Relaxed structures from a DFT study of a neutral In atom on Si's site in H-covered Si(111)

They can include metastable forms and reference structures, such as a clean host or a free molecule. Learned potentials proposed many of the starting structures, and made any amorphous part.

A slab (H18InSi107), relaxed in r2SCAN+rVV10 with the first 27 atoms held:
126
Lattice="11.5311 0 0 -5.7655 9.9862 0 0 0 32.5" pbc="T T F"
H 0 2.219 6
H 3.844 2.219 6
H 7.687 2.219 6
H -1.922 5.548 6
H 1.922 5.548 6
H 5.766 5.548 6
H -3.844 8.877 6
H 0 8.877 6
H 3.844 8.877 6
Si 0 2.219 7.49
Si 3.844 2.219 7.49
Si 7.687 2.219 7.49
Si -1.922 5.548 7.49
Si 1.922 5.548 7.49
Si 5.766 5.548 7.49
Si -3.844 8.877 7.49
Si 0 8.877 7.49
Si 3.844 8.877 7.49
Si 1.922 1.11 8.275
Si 5.766 1.11 8.275
Si 9.609 1.11 8.275
Si 0 4.438 8.275
Si 3.844 4.438 8.275
Si 7.687 4.438 8.275
Si -1.922 7.767 8.275
Si 1.922 7.767 8.275
Si 5.766 7.767 8.275
Si 1.922 1.109 10.625
Si 5.766 1.109 10.624
Si 9.61 1.109 10.624
Si 0 4.438 10.624
Si 3.844 4.438 10.624
Si 7.688 4.438 10.624
Si -1.921 7.767 10.624
Si 1.922 7.767 10.624
Si 5.766 7.767 10.625
Si 0 0 11.411
Si 3.845 -0.001 11.41
Si 7.688 0 11.41
Si -1.921 3.328 11.41
Si 1.922 3.328 11.411
Si 5.766 3.328 11.409
Si -3.843 6.656 11.41
Si 0.001 6.657 11.411
Si 3.844 6.657 11.411
Si 0 0 13.765
Si 7.689 -0.001 13.763
Si -1.921 3.328 13.763
Si 1.923 3.328 13.765
Si 5.767 3.328 13.762
Si -3.841 6.656 13.763
Si 0.002 6.656 13.765
Si 3.845 6.657 13.765
Si -1.919 9.985 13.763
Si 3.846 2.218 14.548
Si 7.689 2.218 14.548
Si 5.767 5.547 14.548
Si -3.842 8.875 14.545
Si 0 2.22 14.551
Si -1.919 5.546 14.55
Si 1.924 5.547 14.553
Si 0.003 8.875 14.55
Si 3.843 8.876 14.551
Si 0 2.221 16.905
Si 3.847 2.217 16.901
Si 7.689 2.218 16.901
Si -1.917 5.545 16.904
Si 1.924 5.546 16.907
Si 5.769 5.546 16.902
Si -3.839 8.874 16.896
Si 0.005 8.874 16.904
Si 3.842 8.875 16.905
Si 1.922 1.107 17.682
Si 5.768 1.108 17.69
Si 9.609 1.11 17.691
Si 0.004 4.439 17.701
Si 3.847 4.436 17.692
Si 7.69 4.437 17.69
Si -1.92 7.766 17.687
Si 1.923 7.763 17.701
Si 5.768 7.768 17.682
Si 1.925 1.108 20.032
Si 5.769 1.106 20.042
Si 9.605 1.112 20.044
Si 3.851 4.434 20.045
Si 7.692 4.437 20.042
Si -1.908 7.759 20.037
Si 5.769 7.765 20.032
Si 0.005 4.444 20.057
Si 1.919 7.76 20.057
Si 11.527 0.002 20.825
Si -1.918 3.331 20.835
Si 1.924 3.329 20.843
Si 5.77 3.326 20.837
Si -3.843 6.662 20.822
Si 3.845 6.655 20.843
Si -1.925 9.983 20.822
Si 1.922 9.982 20.835
Si 0 6.657 20.87
Si -1.914 3.345 23.186
Si 1.963 3.264 23.175
Si 5.78 3.32 23.188
Si -3.839 6.659 23.166
Si -0.031 6.675 23.213
Si 3.92 6.654 23.175
Si -5.762 9.984 23.171
Si -1.921 9.981 23.166
Si 1.912 9.972 23.186
Si 3.857 2.192 23.946
Si 7.702 2.21 23.947
Si 5.796 5.55 23.946
Si -1.944 5.574 23.944
Si -3.848 8.879 23.941
Si -0.033 8.883 23.944
Si 0.002 2.231 23.952
Si 3.834 8.869 23.952
In 1.902 5.559 24.419
H 0.002 2.211 25.446
H 3.848 2.183 25.44
H 7.699 2.212 25.442
H -1.971 5.56 25.439
H 5.799 5.561 25.44
H -3.848 8.879 25.436
H -0.035 8.913 25.439
H 3.852 8.879 25.446
H 1.975 5.517 26.138

A slab (H18InSi107), relaxed in r2SCAN+rVV10 with the first 27 atoms held:
126
Lattice="11.5311 0 0 -5.7655 9.9862 0 0 0 32.5" pbc="T T F"
H 0 2.219 6
H 3.844 2.219 6
H 7.687 2.219 6
H -1.922 5.548 6
H 1.922 5.548 6
H 5.766 5.548 6
H -3.844 8.877 6
H 0 8.877 6
H 3.844 8.877 6
Si 0 2.219 7.49
Si 3.844 2.219 7.49
Si 7.687 2.219 7.49
Si -1.922 5.548 7.49
Si 1.922 5.548 7.49
Si 5.766 5.548 7.49
Si -3.844 8.877 7.49
Si 0 8.877 7.49
Si 3.844 8.877 7.49
Si 1.922 1.11 8.275
Si 5.766 1.11 8.275
Si 9.609 1.11 8.275
Si 0 4.438 8.275
Si 3.844 4.438 8.275
Si 7.687 4.438 8.275
Si -1.922 7.767 8.275
Si 1.922 7.767 8.275
Si 5.766 7.767 8.275
Si 1.922 1.109 10.624
Si 5.766 1.109 10.625
Si 9.61 1.109 10.625
Si 0.001 4.438 10.624
Si 3.844 4.438 10.624
Si 7.688 4.438 10.624
Si -1.921 7.767 10.624
Si 1.922 7.767 10.625
Si 5.766 7.767 10.623
Si 0.001 -0.001 11.41
Si 7.688 -0.001 11.412
Si -1.921 3.328 11.411
Si 1.923 3.328 11.41
Si 5.767 3.328 11.411
Si -3.843 6.657 11.407
Si 0.001 6.657 11.411
Si 3.845 6.657 11.41
Si -1.921 9.985 11.411
Si -1.92 3.328 13.764
Si 1.924 3.327 13.763
Si 5.768 3.329 13.765
Si -3.842 6.657 13.758
Si 0.001 6.656 13.764
Si 3.846 6.656 13.764
Si -5.764 9.985 13.764
Si -1.921 9.984 13.765
Si 1.924 9.985 13.767
Si 0.002 2.218 14.549
Si 3.846 2.218 14.549
Si -1.923 5.549 14.549
Si 1.924 5.547 14.549
Si 5.769 5.549 14.55
Si -3.843 8.873 14.55
Si 7.689 2.219 14.552
Si 0.001 8.875 14.552
Si 3.846 8.875 14.551
Si 0.005 2.218 16.901
Si 3.847 2.217 16.902
Si 7.691 2.219 16.906
Si -1.921 5.548 16.902
Si 1.925 5.544 16.901
Si 5.77 5.548 16.903
Si -3.841 8.872 16.903
Si 0.002 8.873 16.906
Si 3.847 8.874 16.905
Si 1.924 1.104 17.688
Si 5.767 1.108 17.69
Si 9.615 1.109 17.689
Si -0.002 4.439 17.685
Si 3.849 4.439 17.688
Si 7.689 4.439 17.697
Si -1.922 7.766 17.697
Si 1.925 7.763 17.689
Si 5.767 7.766 17.7
Si 1.932 1.129 20.037
Si 5.771 1.106 20.042
Si 9.614 1.109 20.042
Si 0.024 4.424 20.032
Si 3.832 4.42 20.037
Si 1.925 7.763 20.042
Si 7.689 4.433 20.053
Si -1.917 7.768 20.053
Si 5.767 7.766 20.058
Si 0.008 0.015 20.837
Si 3.842 0.01 20.837
Si -1.908 3.33 20.825
Si 5.756 3.325 20.837
Si 0.006 6.644 20.825
Si 3.835 6.643 20.837
Si -3.843 6.657 20.842
Si 1.927 9.983 20.828
Si 1.919 3.33 20.875
Si 5.783 3.302 23.184
Si 9.6 3.321 23.171
Si 3.858 6.643 23.185
Si -3.841 6.655 23.194
Si 0.002 6.67 23.171
Si -5.746 9.981 23.185
Si -1.89 9.985 23.184
Si 1.932 9.98 23.176
In 1.949 3.313 23.467
Si 7.69 2.226 23.93
Si -0.005 8.871 23.93
Si 3.85 8.873 23.944
Si -1.917 5.545 23.95
Si 5.769 5.526 23.956
Si -3.824 8.884 23.956
Si -0.213 2.125 24.142
Si 4.031 2.111 24.15
Si 1.897 5.779 24.142
H 7.697 2.23 25.425
H -1.91 5.541 25.446
H -0.004 8.863 25.425
H 3.857 8.869 25.439
H 5.764 5.534 25.452
H -3.833 8.885 25.452
H 4.357 1.923 25.597
H -0.501 1.965 25.6
H 1.891 6.109 25.6

A slab (H18InSi107), relaxed in r2SCAN+rVV10 with the first 27 atoms held:
126
Lattice="11.5311 0 0 -5.7655 9.9862 0 0 0 32.5" pbc="T T F"
H 0 2.219 6
H 3.844 2.219 6
H 7.687 2.219 6
H -1.922 5.548 6
H 1.922 5.548 6
H 5.766 5.548 6
H -3.844 8.877 6
H 0 8.877 6
H 3.844 8.877 6
Si 0 2.219 7.49
Si 3.844 2.219 7.49
Si 7.687 2.219 7.49
Si -1.922 5.548 7.49
Si 1.922 5.548 7.49
Si 5.766 5.548 7.49
Si -3.844 8.877 7.49
Si 0 8.877 7.49
Si 3.844 8.877 7.49
Si 1.922 1.11 8.275
Si 5.766 1.11 8.275
Si 9.609 1.11 8.275
Si 0 4.438 8.275
Si 3.844 4.438 8.275
Si 7.687 4.438 8.275
Si -1.922 7.767 8.275
Si 1.922 7.767 8.275
Si 5.766 7.767 8.275
Si 1.922 1.109 10.626
Si 5.766 1.109 10.625
Si 9.609 1.109 10.625
Si 0.001 4.438 10.625
Si 3.844 4.438 10.626
Si 7.689 4.435 10.622
Si -1.919 7.767 10.622
Si 1.922 7.767 10.625
Si 5.764 7.768 10.623
Si 0 0 11.413
Si 3.845 -0.001 11.411
Si 7.688 0 11.414
Si -1.921 3.328 11.412
Si 1.923 3.328 11.414
Si 5.767 3.328 11.411
Si -3.843 6.657 11.395
Si 0.002 6.657 11.412
Si 3.844 6.657 11.413
Si -3.841 6.656 13.74
Si 0.001 0 13.767
Si 7.689 -0.001 13.769
Si -1.919 3.328 13.767
Si 1.924 3.328 13.768
Si 5.769 3.328 13.765
Si 0.002 6.655 13.766
Si 3.844 6.657 13.767
Si -1.92 9.984 13.765
Si -1.929 5.552 14.542
Si 5.774 5.552 14.54
Si -3.843 8.867 14.54
Si 0.002 2.218 14.558
Si 3.847 2.217 14.553
Si 7.689 2.22 14.557
Si 1.923 5.546 14.558
Si 0.001 8.875 14.557
Si 3.845 8.876 14.557
Si 0.002 2.222 16.913
Si 3.852 2.214 16.906
Si 7.692 2.22 16.912
Si -1.924 5.549 16.891
Si 1.921 5.544 16.913
Si 5.781 5.552 16.89
Si -3.84 8.861 16.89
Si 0.002 8.872 16.912
Si 3.843 8.877 16.912
Si 1.923 1.095 17.68
Si 5.769 1.107 17.701
Si 9.613 1.111 17.7
Si -0.015 4.447 17.691
Si 3.857 4.445 17.68
Si 7.688 4.441 17.706
Si -1.923 7.765 17.706
Si 1.923 7.763 17.701
Si 5.762 7.769 17.705
Si 1.955 0.996 20.005
Si -0.071 4.479 20.021
Si 3.959 4.466 20.005
Si 5.776 1.103 20.054
Si 9.617 1.12 20.054
Si 7.694 4.431 20.064
Si -1.912 7.764 20.064
Si 1.917 7.754 20.054
Si 5.767 7.766 20.063
Si -1.931 3.344 20.845
Si -0.018 6.657 20.845
Si 1.931 9.981 20.842
Si -0.002 0.015 20.862
Si 5.785 3.327 20.852
Si 3.83 6.651 20.862
Si 7.686 6.658 20.852
Si -1.91 9.97 20.852
In 1.907 3.338 21.073
Si 0.011 0.014 23.215
Si 3.846 0.01 23.207
Si -1.904 3.326 23.199
Si 5.758 3.322 23.207
Si 0.011 6.643 23.199
Si 3.837 6.64 23.215
Si -3.841 6.656 23.202
Si 1.927 9.983 23.193
Si 1.934 3.321 23.618
Si 7.694 2.223 23.95
Si -1.919 5.546 23.963
Si 5.77 5.543 23.965
Si -3.837 8.875 23.965
Si 0 8.868 23.95
Si 3.851 8.872 23.953
Si -0.056 2.192 24.116
Si 3.909 2.181 24.119
Si 1.917 5.61 24.116
H 7.695 2.216 25.446
H 0.006 8.871 25.446
H 3.847 8.874 25.449
H -1.922 5.548 25.459
H 5.772 5.544 25.461
H -3.838 8.873 25.461
H -0.33 2.045 25.58
H 4.186 2.021 25.581
H 1.908 5.92 25.58

A slab (H18InSi107), relaxed in r2SCAN+rVV10 with the first 27 atoms held:
126
Lattice="11.5311 0 0 -5.7655 9.9862 0 0 0 32.5" pbc="T T F"
H 0 2.219 6
H 3.844 2.219 6
H 7.687 2.219 6
H -1.922 5.548 6
H 1.922 5.548 6
H 5.766 5.548 6
H -3.844 8.877 6
H 0 8.877 6
H 3.844 8.877 6
Si 0 2.219 7.49
Si 3.844 2.219 7.49
Si 7.687 2.219 7.49
Si -1.922 5.548 7.49
Si 1.922 5.548 7.49
Si 5.766 5.548 7.49
Si -3.844 8.877 7.49
Si 0 8.877 7.49
Si 3.844 8.877 7.49
Si 1.922 1.11 8.275
Si 5.766 1.11 8.275
Si 9.609 1.11 8.275
Si 0 4.438 8.275
Si 3.844 4.438 8.275
Si 7.687 4.438 8.275
Si -1.922 7.767 8.275
Si 1.922 7.767 8.275
Si 5.766 7.767 8.275
Si 1.923 1.108 10.625
Si 5.766 1.109 10.628
Si 9.609 1.109 10.625
Si 0.001 4.438 10.626
Si 3.846 4.438 10.625
Si 7.687 4.438 10.626
Si -1.922 7.767 10.626
Si 1.923 7.767 10.625
Si 5.766 7.767 10.612
Si 3.844 -0.001 11.417
Si 7.688 -0.001 11.416
Si -1.922 3.328 11.413
Si 1.925 3.327 11.412
Si 5.767 3.329 11.417
Si 0.001 6.658 11.413
Si 3.851 6.661 11.403
Si 7.681 6.661 11.403
Si 5.766 9.978 11.403
Si 7.689 -0.001 13.773
Si -1.92 3.328 13.766
Si 1.926 3.326 13.765
Si 5.768 3.329 13.773
Si 0.002 6.656 13.766
Si 3.858 6.664 13.753
Si 7.675 6.664 13.752
Si -1.921 9.984 13.773
Si 5.767 9.971 13.753
Si 0.003 2.197 14.529
Si -1.941 5.559 14.526
Si 1.942 5.556 14.529
Si 3.845 2.218 14.561
Si 7.691 2.219 14.559
Si 5.766 5.548 14.565
Si -3.844 8.876 14.565
Si 0.002 8.874 14.559
Si 3.845 8.876 14.563
Si 0.009 2.206 16.87
Si 3.848 2.217 16.918
Si 7.69 2.22 16.916
Si 1.937 5.547 16.87
Si 5.766 5.542 16.928
Si -1.932 5.554 16.866
Si -3.838 8.879 16.928
Si 0.001 8.874 16.916
Si 3.844 8.877 16.926
Si -0.006 4.442 17.551
Si 1.922 1.12 17.717
Si 5.77 1.107 17.706
Si 9.616 1.121 17.707
Si 3.835 4.433 17.717
Si 7.699 4.437 17.709
Si -1.915 7.758 17.709
Si 1.915 7.755 17.707
Si 5.766 7.766 17.713
Si 1.951 1.104 20.078
Si 5.775 1.104 20.061
Si 9.626 1.11 20.067
In 0.027 4.424 20.059
Si 3.863 4.416 20.079
Si 7.676 4.432 20.071
Si -1.922 7.781 20.071
Si 1.929 7.753 20.067
Si 5.765 7.767 20.069
Si 0.013 0.007 20.862
Si 5.767 3.329 20.856
Si 3.844 6.643 20.862
Si -3.845 6.658 20.861
Si -1.921 9.985 20.856
Si 1.924 9.985 20.867
Si 2.042 3.259 20.964
Si 9.467 3.274 20.972
Si -0.024 6.808 20.972
Si 0.008 -0.001 23.212
Si 3.858 0 23.213
Si 5.773 3.317 23.213
Si -3.84 6.655 23.211
Si 3.848 6.651 23.212
Si 1.929 9.982 23.224
Si 1.967 3.302 23.295
Si 9.586 3.308 23.298
Si 0.006 6.688 23.298
Si 0.01 2.208 24.005
Si 3.881 2.198 24.049
Si 7.661 2.2 24.046
Si 1.936 5.545 24.005
Si 5.769 5.541 23.974
Si -1.931 5.553 24.01
Si -3.836 8.877 23.974
Si 0.003 8.909 24.046
Si 3.854 8.871 23.977
H 3.989 2.136 25.54
H -0.001 2.171 25.5
H 7.566 2.154 25.538
H 5.77 5.544 25.47
H -1.967 5.573 25.506
H 1.964 5.573 25.501
H -3.838 8.876 25.47
H 3.857 8.869 25.473
H -0.004 9.015 25.538

A slab (H18InSi107), relaxed in r2SCAN+rVV10 with the first 27 atoms held:
126
Lattice="11.5311 0 0 -5.7655 9.9862 0 0 0 32.5" pbc="T T F"
H 0 2.219 6
H 3.844 2.219 6
H 7.687 2.219 6
H -1.922 5.548 6
H 1.922 5.548 6
H 5.766 5.548 6
H -3.844 8.877 6
H 0 8.877 6
H 3.844 8.877 6
Si 0 2.219 7.49
Si 3.844 2.219 7.49
Si 7.687 2.219 7.49
Si -1.922 5.548 7.49
Si 1.922 5.548 7.49
Si 5.766 5.548 7.49
Si -3.844 8.877 7.49
Si 0 8.877 7.49
Si 3.844 8.877 7.49
Si 1.922 1.11 8.275
Si 5.766 1.11 8.275
Si 9.609 1.11 8.275
Si 0 4.438 8.275
Si 3.844 4.438 8.275
Si 7.687 4.438 8.275
Si -1.922 7.767 8.275
Si 1.922 7.767 8.275
Si 5.766 7.767 8.275
Si 1.929 1.102 10.607
Si 5.768 1.108 10.632
Si 9.61 1.11 10.631
Si -0.007 4.442 10.606
Si 3.853 4.436 10.607
Si 7.687 4.433 10.636
Si -1.917 7.77 10.636
Si 1.922 7.766 10.631
Si 5.765 7.767 10.635
Si 1.915 3.333 11.296
Si 0.003 0.009 11.426
Si 3.845 0.006 11.435
Si -1.917 3.328 11.429
Si 5.761 3.324 11.435
Si -3.843 6.657 11.427
Si 0.003 6.654 11.429
Si 3.838 6.651 11.426
Si 1.924 9.985 11.425
In 1.945 3.315 13.796
Si 5.789 3.309 13.797
Si 9.59 3.324 13.791
Si 3.854 6.649 13.786
Si -3.845 6.658 13.788
Si -0.006 6.676 13.791
Si -5.753 9.981 13.786
Si -1.893 9.975 13.797
Si 1.929 9.982 13.784
Si 7.687 2.219 14.585
Si -1.925 5.55 14.586
Si 5.766 5.535 14.585
Si -3.832 8.882 14.585
Si 0 8.877 14.585
Si 3.844 8.876 14.59
Si 3.966 2.148 14.665
Si -0.147 2.162 14.676
Si 1.898 5.703 14.676
Si 7.694 2.209 16.948
Si -1.919 5.546 16.942
Si 5.771 5.543 16.943
Si -3.837 8.874 16.943
Si 0.012 8.876 16.948
Si -0.022 2.199 16.995
Si 3.886 2.194 16.989
Si 1.928 5.577 16.995
Si 3.851 8.872 16.952
Si 1.931 1.105 17.737
Si -0.003 4.44 17.745
Si 3.852 4.432 17.737
Si 7.691 4.433 17.735
Si -1.915 7.767 17.735
Si 5.774 7.762 17.734
Si 5.79 1.096 17.787
Si 9.591 1.095 17.785
Si 1.925 7.79 17.785
Si 1.928 1.104 20.092
Si 5.79 1.095 20.133
Si 9.6 1.096 20.132
Si 0.002 4.437 20.099
Si 3.852 4.436 20.092
Si 7.693 4.433 20.092
Si -1.914 7.765 20.092
Si 1.929 7.782 20.132
Si 5.772 7.763 20.091
Si -1.919 3.326 20.891
Si 1.928 3.325 20.877
Si 5.772 3.326 20.889
Si -3.837 6.654 20.879
Si 0.004 6.656 20.891
Si 3.852 6.654 20.888
Si -5.758 9.98 20.888
Si -1.916 9.982 20.889
Si 1.928 9.982 20.957
Si -1.917 3.326 23.243
Si 1.928 3.325 23.229
Si 5.773 3.327 23.241
Si -3.837 6.653 23.232
Si 0.004 6.655 23.243
Si 3.853 6.654 23.24
Si -5.758 9.98 23.24
Si -1.916 9.98 23.241
Si 1.929 9.982 23.304
Si 0.008 2.215 23.997
Si 3.849 2.216 23.997
Si 7.693 2.227 24.026
Si -1.917 5.545 24.004
Si 1.929 5.542 23.997
Si 5.775 5.545 24.003
Si -3.837 8.87 24.003
Si -0.004 8.867 24.026
Si 3.862 8.866 24.025
H 0.014 2.217 25.493
H 3.844 2.219 25.493
H 7.692 2.266 25.521
H -1.924 5.549 25.5
H 1.931 5.537 25.493
H 5.781 5.549 25.498
H -0.039 8.849 25.521
H 3.898 8.845 25.52
H -3.837 8.862 25.498

A slab (H17InSi107), relaxed in r2SCAN+rVV10 with the first 27 atoms held:
125
Lattice="11.5311 0 0 -5.7655 9.9862 0 0 0 32.5" pbc="T T F"
H 0 2.219 6
H 3.844 2.219 6
H 7.687 2.219 6
H -1.922 5.548 6
H 1.922 5.548 6
H 5.766 5.548 6
H -3.844 8.877 6
H 0 8.877 6
H 3.844 8.877 6
Si 0 2.219 7.49
Si 3.844 2.219 7.49
Si 7.687 2.219 7.49
Si -1.922 5.548 7.49
Si 1.922 5.548 7.49
Si 5.766 5.548 7.49
Si -3.844 8.877 7.49
Si 0 8.877 7.49
Si 3.844 8.877 7.49
Si 1.922 1.11 8.275
Si 5.766 1.11 8.275
Si 9.609 1.11 8.275
Si 0 4.438 8.275
Si 3.844 4.438 8.275
Si 7.687 4.438 8.275
Si -1.922 7.767 8.275
Si 1.922 7.767 8.275
Si 5.766 7.767 8.275
Si 1.922 1.11 10.625
Si 5.766 1.11 10.623
Si 9.609 1.11 10.623
Si 0.001 4.438 10.625
Si 3.844 4.438 10.625
Si 7.688 4.437 10.623
Si -1.921 7.767 10.625
Si 1.922 7.766 10.624
Si 5.766 7.767 10.625
Si -0.001 0.001 11.41
Si 3.846 0 11.41
Si 7.688 -0.001 11.409
Si -1.921 3.328 11.409
Si 1.923 3.329 11.412
Si 5.766 3.328 11.409
Si -3.843 6.655 11.41
Si 0.001 6.657 11.412
Si 3.844 6.657 11.412
Si 3.849 0.001 13.763
Si 7.689 0 13.762
Si 11.529 0.001 13.763
Si -1.921 3.328 13.762
Si 1.923 3.329 13.766
Si 5.767 3.328 13.762
Si 0.003 6.656 13.766
Si 3.844 6.656 13.766
Si 7.689 6.653 13.763
Si 7.689 2.218 14.547
Si -3.842 8.876 14.532
Si 0.001 2.221 14.551
Si 3.847 2.22 14.551
Si -1.918 5.545 14.551
Si 1.924 5.547 14.556
Si 5.766 5.545 14.551
Si 0.005 8.875 14.55
Si 3.843 8.875 14.55
Si 0.001 2.222 16.905
Si 3.848 2.221 16.905
Si 7.69 2.218 16.901
Si -1.917 5.543 16.905
Si 1.924 5.546 16.913
Si 5.765 5.543 16.905
Si -3.841 8.875 16.878
Si 0.007 8.874 16.905
Si 3.842 8.874 16.905
Si 1.925 1.102 17.669
Si 5.769 1.108 17.688
Si 9.612 1.108 17.688
Si 0.006 4.438 17.706
Si 3.844 4.438 17.706
Si 7.691 4.436 17.688
Si -1.924 7.768 17.669
Si 1.925 7.762 17.706
Si 5.773 7.768 17.669
Si 1.925 1.097 20.016
Si 5.77 1.107 20.041
Si 9.613 1.108 20.041
Si 7.691 4.436 20.041
Si -1.928 7.771 20.016
Si 5.778 7.77 20.015
Si 0.007 4.438 20.067
Si 3.845 4.438 20.067
Si 1.925 7.761 20.067
Si 7.692 0 20.831
Si -1.919 3.325 20.831
Si 1.926 3.299 20.837
Si 5.772 3.325 20.83
Si -3.84 6.657 20.818
Si -0.02 6.669 20.837
Si 3.871 6.668 20.837
Si -5.76 9.983 20.819
Si -1.919 9.983 20.818
Si 1.927 3.128 23.188
Si -1.916 3.327 23.181
Si 5.77 3.326 23.18
Si -3.84 6.657 23.17
Si -0.17 6.756 23.189
Si 4.02 6.753 23.188
Si -5.761 9.983 23.171
Si -1.919 9.983 23.17
Si 1.926 9.982 23.181
In 1.924 5.546 23.69
Si 7.693 2.216 23.942
Si -3.839 8.874 23.94
Si -0.026 2.171 23.955
Si 3.88 2.172 23.954
Si -1.973 5.542 23.955
Si 5.825 5.54 23.954
Si -0.02 8.924 23.955
Si 3.872 8.923 23.955
H 7.692 2.216 25.438
H -3.839 8.874 25.436
H -0.025 2.164 25.451
H 3.88 2.163 25.45
H -1.979 5.546 25.451
H 5.832 5.544 25.45
H -0.027 8.927 25.451
H 3.879 8.925 25.451
